Relaxed structures: Fm-3m Ba2MgWO6(110) on F-43m InP(110)

1 cell of Ba2MgWO6(110) on 2 of InP(110), with [1-10] along [001]; the film is strained by +3.1% and +3.1% in the plane and −1.5% along its normal. The learned potential PET-MAD placed the film on the substrate, for up to three pairs of terminations. DFT then relaxed up to 6 Å on each side of the interface, with the rest of the substrate held and the rest of the film rigid, and the same atoms of each slab alone.

The strained slab of Fm-3m Ba2MgWO6(110) alone (14 Ba, 7 Mg, 42 O and 7 W atoms), relaxed in r2SCAN+rVV10:
70
Lattice="0 5.886 0 -8.3241 0 0 0 0 33.6" pbc="T T F"
O -4.13 0.251 7.107
O -4.131 3.078 7.107
W -4.129 1.664 8.205
O -6.148 1.664 8.386
O -2.112 1.665 8.386
Ba -5.984 4.608 8.388
Ba -2.276 4.607 8.389
Mg -8.291 1.665 8.682
O -8.293 0.046 9.729
O -8.293 3.284 9.728
O -4.129 0.254 9.756
O -4.13 3.075 9.757
Ba -6.109 1.666 11.138
Ba -2.15 1.666 11.139
W -8.292 4.608 11.172
O -6.354 4.608 11.171
Mg -4.13 4.609 11.168
O -1.906 4.607 11.172
O -8.293 0.115 12.483
O -8.29 3.214 12.482
O -4.136 0.283 12.633
O -4.125 3.05 12.635
Mg -8.292 1.666 13.991
O -6.073 1.652 13.991
W -4.13 1.666 13.99
O -2.184 1.678 13.989
Ba -6.203 4.609 13.991
Ba -2.057 4.61 13.992
O -4.138 0.284 15.348
O -4.119 3.046 15.349
O -8.287 0.107 15.449
O -8.298 3.226 15.446
Ba -6.219 1.667 16.805
Ba -2.041 1.666 16.805
W -8.291 4.609 16.804
O -6.346 4.621 16.803
Mg -4.13 4.609 16.805
O -1.911 4.595 16.805
O -8.281 0.103 18.163
O -8.3 3.227 18.162
O -4.136 0.283 18.26
O -4.125 3.05 18.263
Mg -8.292 1.666 19.618
O -6.073 1.652 19.618
W -4.13 1.666 19.618
O -2.184 1.678 19.616
Ba -6.203 4.609 19.618
Ba -2.057 4.61 19.619
O -4.138 0.284 20.976
O -4.119 3.046 20.977
O -8.287 0.107 21.076
O -8.298 3.226 21.074
W -8.291 4.609 22.411
O -6.355 4.602 22.42
Mg -4.13 4.609 22.428
O -1.903 4.613 22.421
Ba -6.112 1.666 22.454
Ba -2.148 1.667 22.454
O -8.287 0.049 23.848
O -4.13 0.258 23.844
O -4.13 3.072 23.848
O -8.294 3.28 23.847
Mg -8.296 1.665 24.903
O -6.147 1.665 25.213
O -2.107 1.661 25.21
Ba -5.968 4.61 25.22
Ba -2.29 4.605 25.223
W -4.13 1.664 25.385
O -4.129 0.245 26.484
O -4.128 3.078 26.489
